Relaxed surfaces of RbBa7Sc4Nb4O24 (P-43m)

Miller indices refer to the conventional cell with roughly a = 8.2 Å. A slab's termination, or an adsorbate's site, needn't be the most stable one. Unless it was free, the lattice is the bulk crystal's, which may come from another functional.

A (110) slab (14 Ba, 8 Nb, 48 O, 2 Rb and 8 Sc atoms), relaxed in r2SCAN with the first 32 atoms held:
80
Lattice="8.2419 0 0 0 11.6558 0 0 0 27.5019" pbc="T T F"
Rb 0 0 12.288
Ba 4.121 0 12.288
Nb 2.048 2.896 12.288
O 4.068 2.924 12.288
Sc 6.182 2.913 12.288
O 0.067 2.966 12.288
Ba 0 5.828 12.288
Ba 4.121 5.828 12.288
O 0.067 8.69 12.288
O 4.068 8.731 12.288
Sc 6.182 8.743 12.288
Nb 2.048 8.76 12.288
O 2.097 1.531 13.724
O 2.068 4.338 13.702
O 2.068 7.317 13.702
O 2.097 10.125 13.724
O 6.144 1.436 13.819
O 6.174 4.414 13.778
O 6.174 7.242 13.778
O 6.144 10.22 13.819
Sc 2.06 0 15.201
O 4.174 0 15.213
Nb 6.194 0 15.184
Ba 0 2.914 15.202
Ba 4.121 2.914 15.202
Sc 2.06 5.828 15.204
O 4.174 5.828 15.192
Nb 6.194 5.828 15.221
O 8.175 5.828 15.15
Ba 0 8.742 15.202
Ba 4.121 8.742 15.202
O 8.175 0 15.255
O 6.144 1.484 8.093
O 6.187 4.337 8.103
O 6.187 7.319 8.103
O 6.144 10.172 8.093
Nb 6.185 0 9.148
Nb 6.172 5.828 9.148
O 0.038 0 9.221
O 4.018 0 9.275
Ba 4.312 2.903 9.348
O 0.058 5.828 9.284
O 4.068 5.828 9.277
Ba 4.312 8.753 9.348
Ba 8.016 2.905 9.358
Ba 8.016 8.751 9.358
Sc 2.028 0 9.636
Sc 2.059 5.828 9.609
O 6.121 1.452 10.785
O 2.079 1.583 10.771
O 2.071 4.305 10.806
O 6.183 4.407 10.814
O 6.183 7.249 10.814
O 2.071 7.351 10.806
O 2.079 10.073 10.771
O 6.121 10.204 10.785
O 6.168 4.42 16.635
O 6.168 7.236 16.635
O 6.178 1.373 16.694
O 2.063 1.478 16.658
O 2.098 4.287 16.661
O 2.098 7.368 16.661
O 2.063 10.178 16.658
O 6.178 10.283 16.694
Sc 6.165 2.917 17.875
Sc 6.165 8.738 17.875
Ba 0.198 0 18.149
Ba 3.927 0 18.129
O 8.194 2.849 18.21
O 4.205 2.913 18.193
Ba 3.851 5.828 18.158
O 4.205 8.743 18.193
O 8.194 8.807 18.21
Nb 1.991 2.946 18.325
Nb 1.991 8.71 18.325
Rb 0.025 5.828 18.443
O 2.093 1.412 19.333
O 2.093 10.244 19.333
O 2.135 4.351 19.446
O 2.135 7.305 19.446
